Relaxed structures: amorphous Si51Y30Al19 oxynitride with 40% N

A learned potential made each cell by melting and quenching, and DFT then relaxed it at 0 K.

A cell of the glass, with its volume free (Al8N24O36Si21Y12), relaxed in r2SCAN+rVV10:
101
Lattice="10.7686 0 0 0 10.7686 0 0 0 10.7686" pbc="T T T"
Si 7.752 5.318 0.088
O 7.305 6.905 0.422
Si 10.762 6.194 0.637
O 8.774 1.079 1.149
Si 3.578 7.222 1.077
N 7.88 9.433 1.141
N 1.069 5.021 1.214
O 4.86 8.249 1.17
O 4.327 1.182 1.282
O 2.122 7.877 1.349
Y 9.691 3.087 1.36
O 7.509 4.37 1.397
O 1.228 10.721 1.358
Si 8.114 7.832 1.588
Y 5.375 3.555 1.706
N 9.841 7.209 1.742
O 2.994 3.404 2.049
Y 5.545 10.089 2.023
Si 8.48 10.651 2.2
N 3.72 5.947 2.259
Si 2.318 4.899 2.362
Y 0.725 8.927 2.533
Y 2.454 1.226 2.689
O 0.499 2.25 2.711
O 9.815 10.374 3.095
N 7.227 0.156 3.316
N 7.785 7.563 3.263
Si 9.369 6.897 3.469
O 8.726 2.38 3.572
O 2.221 9.671 3.881
O 4.42 0.009 3.98
N 1.943 4.947 4.003
O 9.343 5.369 3.95
O 4.642 8.208 3.999
Si 7.361 1.624 4.145
Al 10.342 1.946 4.112
Al 3.928 6.328 4.06
N 5.952 2.606 4.185
O 10.307 7.975 4.272
Si 3.636 9.43 4.6
N 2.794 2.148 4.705
O 5.445 5.468 4.725
Al 4.509 1.589 4.882
Si 1.902 3.491 4.995
Y 6.398 7.4 5.093
Y 9.222 9.731 5.143
O 0.164 3.277 5.18
O 10.702 0.723 5.34
Al 6.256 3.993 5.447
Al 9.699 4.64 5.535
Si 1.639 5.849 5.5
N 2.87 6.989 5.452
O 7.858 1.101 5.681
O 0.098 5.979 5.967
N 8.084 3.796 6.112
O 3.701 9.285 6.234
O 7.871 8.286 6.28
O 4.976 1.015 6.444
N 2.213 4.466 6.352
Si 3.603 7.714 6.843
Si 0.355 1.216 6.874
Si 8.193 2.233 6.885
O 5.226 3.601 6.93
O 9.875 9.187 7.344
O 1.403 10.735 7.257
N 5.047 7.191 7.531
N 9.622 1.597 7.618
Si 5.277 2.057 7.61
Si 8.589 8.258 7.736
N 1.381 2.342 7.778
Si 1.446 4.072 7.768
O 2.331 7.608 7.989
N 6.949 2.024 8.15
N 10.58 4.39 8.221
O 9.072 6.772 8.185
Al 2.552 0.999 8.284
Y 4.809 5.08 8.666
Y 0.788 9.126 8.667
N 4.134 1.757 8.859
N 2.431 4.877 8.906
O 7.677 8.933 8.879
Al 10.319 2.675 8.993
Si 10.074 5.785 9.016
Si 2.269 6.509 9.324
N 6.957 4.709 9.49
Si 7.226 3.042 9.551
O 2.059 0.016 9.703
N 0.588 6.832 9.799
Y 5.671 8.223 9.752
O 8.774 2.69 9.93
Y 8.107 0.136 9.987
O 10.328 10.307 10.076
N 3.682 6.864 10.174
O 5.742 10.351 10.308
Al 4.966 1.153 10.385
N 0.506 2.154 10.532
Y 2.436 3.452 10.633
N 9.457 5.353 10.579
Si 0.766 0.502 10.685
O 6.41 2.169 10.706
O 4.492 4.044 10.654

A cell of the glass, with its volume free (Al8N24O36Si21Y12), relaxed in r2SCAN+rVV10:
101
Lattice="10.7465 0 0 0 10.7465 0 0 0 10.7465" pbc="T T T"
Y 7.383 2.396 0.098
N 4.031 4.739 0.44
Si 8.078 5.589 0.382
Si 7.391 8.003 0.449
N 2.625 9.503 0.388
Si 2.889 3.399 0.5
N 6.92 4.433 0.743
O 10.432 10.601 0.686
N 3.694 1.9 0.851
Al 10.346 3.648 1.019
Y 3.711 7.239 0.98
Si 5.428 4.766 1.436
Si 5.934 10.432 1.384
Al 2.878 0.228 1.466
N 1.506 3.628 1.485
N 8.244 6.914 1.529
N 6.291 8.788 1.502
Y 10.532 7.122 1.556
N 6.634 1.15 2.038
O 8.947 2.678 1.97
O 5.359 6.208 2.243
O 4.488 10.71 2.191
O 1.941 6.294 2.293
O 10.435 4.973 2.542
Al 10.598 10.427 2.472
O 1.506 0.446 2.563
Al 4.822 1.878 2.567
O 5.276 3.642 2.597
Si 1.361 4.822 2.653
Si 7.99 1.546 2.933
O 10.714 8.739 2.939
N 9.1 0.355 3.394
Y 6.835 7.57 3.411
Y 8.999 3.956 3.954
O 7.479 2.527 4.124
O 5.1 8.648 4.072
N 3.93 2.257 4.171
O 1.492 4.184 4.212
Y 1.714 1.68 4.371
Y 5.207 4.233 4.729
O 10.273 2.346 4.794
O 9.009 7.062 4.804
Si 9.655 0.813 4.971
O 7.407 5.167 5.114
O 4.015 6.064 5.129
O 0.291 10.675 5.099
Y 0.077 8.457 5.2
O 5.45 0.405 5.266
Si 5.475 9.532 5.342
O 1.379 6.39 5.434
O 7.104 9.155 5.491
Si 4.316 1.527 5.668
Si 0.987 4.826 5.667
O 2.362 8.547 5.686
O 10.061 4.899 5.802
Si 2.919 6.994 5.824
Si 8.636 5.953 5.924
N 2.809 0.839 6.226
N 8.568 0.626 6.272
N 5.009 2.843 6.61
Si 8.135 9.766 6.634
N 4.63 9.162 6.761
O 1.612 4.06 6.924
Al 2.933 9.834 6.922
N 9.439 8.82 6.971
O 3.018 6.633 7.453
N 8.489 5.856 7.61
O 6.306 7.34 7.558
Al 8.827 1.701 7.7
O 10.384 2.449 7.784
O 7.636 2.981 7.913
Si 6.041 3.203 7.863
O 6.934 9.853 8.024
Y 1.788 1.79 8.07
O 5.9 4.884 8.14
Si 5.512 8.663 8.068
O 0.515 6.529 8.181
Si 6.99 6.125 8.359
Y 10.275 4.49 8.478
N 2.086 8.948 8.516
Si 1.911 7.257 8.584
Y 9.415 7.739 8.825
N 3.487 0.381 8.921
Y 3.713 4.936 8.884
O 0.528 0.257 9.206
O 5.457 2.712 9.329
N 8.575 0.875 9.392
N 4.756 8.499 9.545
O 2.405 3.343 9.618
Si 3.421 9.564 9.57
Si 7.423 10.359 9.607
O 2.55 6.543 9.904
N 7.298 6.64 9.947
Al 4.585 1.304 9.977
Si 10.109 0.869 10.17
Al 1.004 9.564 10.194
N 8.234 9.108 10.285
O 0.18 8.06 10.417
N 6.086 0.283 10.465
O 10.38 2.407 10.516
N 9.584 4.965 10.63

A cell of the glass, with its volume free (Al7N24O36Si21Y13), relaxed in r2SCAN+rVV10:
101
Lattice="10.7015 0 0 0 10.7015 0 0 0 10.7015" pbc="T T T"
N 5.126 7.983 0.031
O 7.347 0.929 0.398
Si 2.238 0.92 0.521
O 8.603 6.518 0.476
Y 3.984 6.258 0.557
Si 8.426 10.37 0.551
O 1.437 10.157 0.818
O 7.419 9.148 0.905
N 0.899 5.928 1.025
N 5.206 2.317 1.212
Si 5.874 8.733 1.325
O 7.864 3.198 1.422
Si 6.785 2.005 1.573
N 9.489 0.119 1.766
Y 7.566 5.34 1.782
O 2.887 1.296 1.934
O 2.801 7.693 1.976
Si 0.233 10.038 2.034
O 5.058 10.026 2.029
Si 1.266 7.228 2.133
Y 9.792 2.379 2.163
Si 0.436 4.931 2.37
N 0.147 8.422 2.398
O 1.078 3.46 2.512
O 9.578 4.641 2.457
Al 4.64 1.138 2.608
N 5.803 7.548 2.629
N 6.657 1.541 3.234
O 0.851 0.234 3.287
O 3.665 5.44 3.291
N 0.978 6.134 3.526
Y 3.92 8.817 3.581
O 4.264 2.774 3.685
O 8.022 6.284 3.837
Si 6.94 7.526 3.846
Y 2.177 2.131 3.91
O 7.914 8.817 3.881
O 3.791 0.382 4.135
Si 4.159 4.25 4.342
Y 9.823 7.691 4.338
N 9.687 1.79 4.445
Si 2.413 5.861 4.425
Y 7.728 0.132 4.722
Al 6.361 2.747 4.715
Si 0.084 0.504 4.771
O 2.926 7.271 5.076
O 9.919 9.858 5.127
N 2.577 4.3 5.213
N 5.549 4.351 5.244
O 5.265 9.508 5.302
O 6.404 7.296 5.403
O 7.895 3.371 5.541
Al 4.565 0.397 5.746
N 1.305 1.062 5.691
O 5.979 1.45 5.879
Si 9.28 2.548 5.962
Y 7.395 5.44 6.325
Si 6.031 8.566 6.426
O 9.19 7.128 6.511
O 0.862 6.012 6.675
O 7.347 9.518 6.715
O 8.69 1.168 6.772
N 10.189 3.632 6.939
Al 1.43 4.357 7.034
N 3.713 0.66 7.318
Al 1.911 1.112 7.33
Y 4.369 3.65 7.299
Si 10.588 7.076 7.393
Y 2.951 7.359 7.448
N 0.691 8.543 7.39
Y 9.466 9.739 7.379
N 5.091 7.978 7.614
O 3.006 5.179 7.717
O 2.096 2.811 7.91
O 5.902 5.109 7.923
O 0.625 0.445 8.425
Si 9.686 3.825 8.62
Y 7.257 1.194 8.666
Si 4.029 10.632 8.831
N 8.255 4.913 8.912
O 7.586 7.706 8.971
O 3.031 9.357 9
N 10.221 6.9 9.137
O 5.656 10.281 9.056
N 5.77 2.87 9.196
Al 5.92 8.389 9.168
N 9.221 2.345 9.282
N 0.497 4.442 9.317
Si 6.524 4.474 9.3
Si 10.342 1.143 9.612
Si 8.567 6.574 9.584
Y 1.017 8.962 9.562
Al 1.792 3.184 9.668
O 2.103 6.86 9.696
N 9.341 10.363 9.765
Si 0.736 5.961 10.002
N 3.521 1.088 10.051
Si 4.533 2.523 10.418
O 3.353 3.733 10.36
N 0.882 1.845 10.677
O 6.032 5.159 10.7

A cell of the glass, with its volume free (Al8N24O36Si21Y12), relaxed in r2SCAN+rVV10:
101
Lattice="10.8109 0 0 0 10.8109 0 0 0 10.8109" pbc="T T T"
O 3.479 2.914 0.106
O 0.791 5.881 0.064
O 5.347 7.864 0.058
N 3.592 5.841 0.217
Al 6.098 9.925 0.201
N 7.313 0.502 0.278
O 1.728 10.481 0.419
N 7.672 6.573 0.732
Si 10.66 2.898 0.774
N 4.458 10.515 0.835
O 9.628 1.624 0.914
O 0.049 8.698 1.145
O 9.764 4.17 1.219
Si 6.248 7.322 1.319
Si 3.108 3.025 1.679
O 6.992 4.045 1.733
O 6.73 8.859 1.71
Al 8.393 5.132 1.771
N 1.246 3.004 1.874
Si 3.732 5.949 1.948
Al 7.514 0.848 2.038
Y 9.038 8.408 2.18
Y 0.573 5.513 2.332
Si 4.406 0.39 2.374
N 5.343 6.463 2.416
Y 1.761 9.13 2.389
N 3.941 4.27 2.46
N 3.213 1.616 2.648
N 5.905 1.021 2.833
Al 5.756 4.694 2.771
O 0.769 0.307 2.933
N 9.39 6.205 2.902
N 2.538 6.782 2.885
Si 1.541 1.701 3.101
N 8.395 10.479 3.058
O 4.021 9.92 3.387
Y 6.498 9.744 4.02
O 10.389 8.677 4.141
Y 9.884 0.293 4.422
O 6.34 4.324 4.369
O 9.257 2.714 4.546
O 7.335 7.741 4.642
Y 5.397 2.194 4.66
N 1.09 2.298 4.708
Al 3.08 7.166 4.677
O 2.073 8.683 4.732
O 2.726 0.401 4.961
Y 9.255 6.593 5.047
O 4.513 8.236 5.079
N 0.295 4.991 5.311
Si 3.852 9.988 5.305
Si 10.659 3.366 5.352
Si 0.608 8.763 5.434
N 5.299 0.106 5.588
Si 2.344 1.743 5.749
Al 5.996 7.422 5.74
O 3.624 2.815 5.794
Si 6.749 4.581 5.978
Si 8.484 2.243 6.072
O 0.269 10.157 6.13
N 8.449 0.559 6.291
O 8.204 5.223 6.33
N 2.789 6.176 6.259
O 0.31 7.402 6.285
N 6.941 2.895 6.38
N 5.574 5.762 6.429
Si 1.119 5.884 6.576
N 10.027 2.755 6.84
O 3.202 9.706 6.859
O 6.302 8.638 6.982
N 2.25 1.519 7.438
Si 4.123 5.815 7.37
Y 6.422 0.338 7.471
Al 3.808 2.695 7.6
Y 10.312 0.622 7.831
Si 2.523 10.692 7.96
N 0.724 5.482 8.206
N 3.868 4.385 8.318
O 5.184 1.986 8.433
Si 5.95 8.14 8.477
Y 9.368 3.927 8.586
N 4.489 7.154 8.552
O 1.158 10.212 8.676
O 7.251 7.28 8.916
O 8.702 1.849 9.139
O 6.085 9.601 9.245
O 3.581 10.751 9.189
O 0.125 8.038 9.352
O 7.267 4.662 9.506
Si 0.131 6.482 9.492
O 9.367 5.959 9.553
Y 2.129 4.412 9.797
Y 5.459 3.483 9.948
Si 7.79 6.161 9.908
O 9.765 10.496 9.919
O 0.272 3.078 10.029
Si 3.957 7.236 10.181
Al 0.421 9.49 10.288
Si 8.798 0.883 10.455
O 2.942 8.491 10.508
Si 3.194 10.147 10.625

A cell of the glass, with its volume free (Al8N24O36Si21Y12), relaxed in r2SCAN+rVV10:
101
Lattice="10.7466 0 0 0 10.7466 0 0 0 10.7466" pbc="T T T"
O 7.331 2.273 0.126
O 2.767 4.992 0.105
N 4.204 7.598 0.124
N 0.965 8.779 0.175
O 3.684 10.375 0.221
N 0.203 6.004 0.293
Si 5.873 7.753 0.254
Si 1.417 1.774 0.428
Si 5.691 2.4 0.57
N 0.619 3.293 0.589
O 6.449 9.24 0.652
N 0.179 0.606 0.755
Si 1.315 4.808 0.984
O 8.492 5.062 1.02
N 5.466 3.998 1.118
Si 8.06 9.404 1.077
Y 8.997 1.613 1.471
Al 9.578 6.423 1.492
N 2.629 1.63 1.583
Al 6.881 5.081 1.615
O 6.308 6.817 1.557
Si 3.823 0.458 1.667
O 5.32 1.26 1.69
N 8.84 8.1 1.823
O 8.007 10.601 2.203
Si 4.753 4.439 2.601
Y 0.618 9.304 2.648
N 1.476 5.058 2.683
O 4.002 5.993 2.673
N 4.054 10.296 3.046
O 7.634 2.25 3.158
O 10.107 2.982 3.17
N 9.89 6.362 3.292
Al 5.653 6.878 3.305
O 3.867 3.442 3.449
N 6.182 5.033 3.387
Si 2.495 6.284 3.382
Y 1.714 2.395 3.468
N 2.311 7.99 3.489
Si 8.886 7.692 3.551
Y 6.235 0.532 3.673
O 0.68 0.351 3.828
Al 10.396 4.751 3.86
Si 3.58 9.054 4.054
Si 8.754 2.796 4.174
O 9.753 8.916 4.187
N 7.391 7.304 4.358
N 4.915 8.076 4.542
N 8.702 4.312 4.837
Al 7.316 5.454 4.829
O 2.792 5.731 4.965
O 6.997 9.898 5.109
O 2.91 1.859 5.158
O 0.666 4.125 5.251
O 5.719 1.792 5.428
O 9.081 1.771 5.399
Si 6.433 8.411 5.369
Y 4.57 3.775 5.544
Y 10.078 10.595 5.451
O 3.068 9.859 5.556
Si 1.738 5.042 6.033
O 6.082 5.288 6.06
Si 2.859 0.67 6.213
O 0.957 6.367 6.64
O 0.763 9.02 6.706
O 1.299 0.826 6.892
O 8.855 6.116 6.94
Si 5.559 1.486 7.036
Y 9.181 3.497 6.973
O 2.739 4.224 6.981
O 6.365 8.102 6.981
Y 2.692 8.141 7.118
O 9.078 9.59 7.285
N 3.983 0.935 7.433
O 5.375 3.119 7.561
Si 10.305 6.251 7.6
Si 10.442 9.044 7.896
N 6.817 0.898 7.978
Y 6.675 5.835 8.054
O 10.624 4.812 8.275
Si 0.809 1.184 8.424
O 10.27 2.126 8.453
Y 7.303 9.549 8.531
N 7.805 3.927 8.664
N 10.363 7.571 8.729
O 3.197 9.558 8.709
Y 3.564 3.471 8.928
O 0.248 10.333 8.892
Al 6.737 2.447 9.004
O 4.536 5.512 9.026
Al 3.719 0.529 9.28
N 2.243 7.095 9.257
N 2.046 1.558 9.516
O 6.733 7.403 9.672
N 4.938 1.983 9.887
Y 9.597 4.1 10.032
Si 3.518 6.283 10.04
Si 0.742 7.285 10.038
Al 2.911 8.836 10.319
N 8.878 9.845 10.402
Si 10.553 10.046 10.544

A cell of the glass, with its volume free (Al8N24O36Si21Y12), relaxed in r2SCAN+rVV10:
101
Lattice="10.8231 0 0 0 10.8231 0 0 0 10.8231" pbc="T T T"
N 4.157 5.81 0.006
Si 5.695 6.502 0.018
O 8.216 2.013 0.063
N 1.956 10.119 0.081
N 5.307 2.989 0.334
N 10.119 0.34 0.665
Y 4.033 0.683 0.732
O 5.683 7.981 0.748
N 2.119 4.203 0.827
N 1.665 7.483 0.826
Y 8.068 10.124 1.043
Si 0.873 0.158 1.131
N 6.725 5.48 1.075
O 1.752 1.594 1.249
Al 2.636 5.999 1.165
Si 0.934 3.102 1.279
Y 10.379 7.358 1.277
O 9.363 5.44 1.437
Si 2.206 8.935 1.382
Si 6.029 3.939 1.604
O 8.621 8.304 2.068
Si 5.182 8.601 2.169
Si 8.001 5.294 2.334
N 3.623 9.146 2.275
N 1.02 9.918 2.505
O 7.855 0.964 2.604
N 10.704 2.938 2.598
N 7.49 3.662 2.605
N 6.435 9.639 2.65
Al 8.882 2.444 2.832
N 4.967 1.166 2.896
N 4.902 4.09 2.927
N 2.658 6.094 3.039
Si 6.437 0.378 3.263
Al 7.356 7.969 3.305
O 5.486 7.493 3.405
Si 3.499 4.831 3.634
Si 4.519 2.538 3.702
N 7.9 6.148 3.814
O 2.937 3.203 3.977
Si 0.773 10.18 4.197
Y 3.399 7.736 4.419
O 9.202 2.373 4.584
Y 0.792 2.779 4.607
O 10.038 10.482 4.644
Y 6.314 4.607 4.836
O 8.124 8.46 4.82
O 6.955 0.226 4.857
O 1.2 8.748 4.956
O 5.305 2.622 5.106
O 4.088 5.384 5.098
N 1.546 0.594 5.175
Al 8.422 10.096 5.223
Al 8.689 6.858 5.385
O 9.415 4.722 5.807
Si 9.007 3.101 5.995
N 3.881 9.932 6.221
N 10.377 6.99 6.261
Si 2.713 0.325 6.42
N 7.462 3.007 6.535
O 2.328 7.217 6.514
Si 0.912 8.036 6.496
Y 5.932 1.03 6.608
O 1.215 4.627 6.56
O 10.409 2.547 6.685
O 3.533 1.738 6.801
Si 10.599 5.391 6.789
O 8.621 10.174 6.946
O 7.749 6.984 6.967
Y 10.552 0.303 7.057
N 5.826 5.153 7.14
Y 3.42 5.471 7.213
O 5.02 7.541 7.186
Si 4.403 9.045 7.569
Si 6.579 3.79 7.727
Si 6.335 6.639 7.768
O 1.845 0.348 7.877
N 0.516 8.979 7.862
O 5.334 2.767 8.053
O 5.777 9.83 8.089
O 10.176 5.013 8.339
Y 9.128 8.315 8.315
Si 3.774 2.32 8.358
Y 0.688 3.267 8.619
O 6.925 1.107 8.742
N 2.956 3.712 8.794
O 3.382 8.878 8.778
O 10.163 1.406 8.941
Al 1.874 9.708 9.039
O 7.345 3.802 9.154
Si 6.634 10.451 9.334
O 3.848 1.172 9.45
N 6.653 6.683 9.408
O 7.981 9.636 9.662
Al 6.7 2.351 10.047
Y 8.547 5.411 10.132
O 9.619 7.256 10.114
Si 9.731 1.613 10.488
Al 3.669 4.066 10.576
O 10.697 2.997 10.734
O 5.987 10.744 10.798
